Relaxed crystal structures

FeS2O6F2 (C2), relaxed in r2SCAN+U:
{"group": "C2", "cell": {"a": 9.816, "b": 6.404, "c": 4.857, "beta": 110.35}, "sites": [["Fe", "2a", 0, 0, 0], ["S", "4c", 0.3013, 0.2807, 0.3551], ["O", "4c", 0.1469, 0.2474, 0.2181], ["O", "4c", 0.3584, 0.4493, 0.2271], ["O", "4c", 0.3528, 0.2856, 0.6721], ["F", "4c", 0.3713, 0.08, 0.2792]]}

FeS2O6F2 (P1), relaxed in r2SCAN+U:
{"group": "P1", "cell": {"a": 4.846, "b": 5.141, "c": 5.898, "alpha": 90.91, "beta": 106.72, "gamma": 80.71}, "sites": [["Fe", "1a", 0, 0, 0], ["S", "1a", 0.6542, 0.013, 0.41], ["O", "1a", 0.7721, 0.8992, 0.6472], ["O", "1a", 0.7965, 0.8883, 0.2411], ["O", "1a", 0.3397, 0.0615, 0.3264], ["F", "1a", 0.7397, 0.2956, 0.4324], ["S", "1a", 0.3834, 0.425, 0.8731], ["O", "1a", 0.265, 0.6214, 0.0117], ["O", "1a", 0.6995, 0.3713, 0.9411], ["O", "1a", 0.251, 0.1881, 0.8369], ["F", "1a", 0.2963, 0.5535, 0.6199]]}

FeS2O7 (C2), relaxed in r2SCAN+U:
{"group": "C2", "cell": {"a": 6.663, "b": 8.17, "c": 4.681, "beta": 100.43}, "sites": [["Fe", "2a", 0, 0.366, 0], ["S", "4c", 0.1987, 0.7118, 0.4156], ["O", "2b", 0, 0.8041, 0.5], ["O", "4c", 0.1607, 0.1929, 0.3121], ["O", "4c", 0.1308, 0.5578, 0.2826], ["O", "4c", 0.2585, 0.8317, 0.218]]}
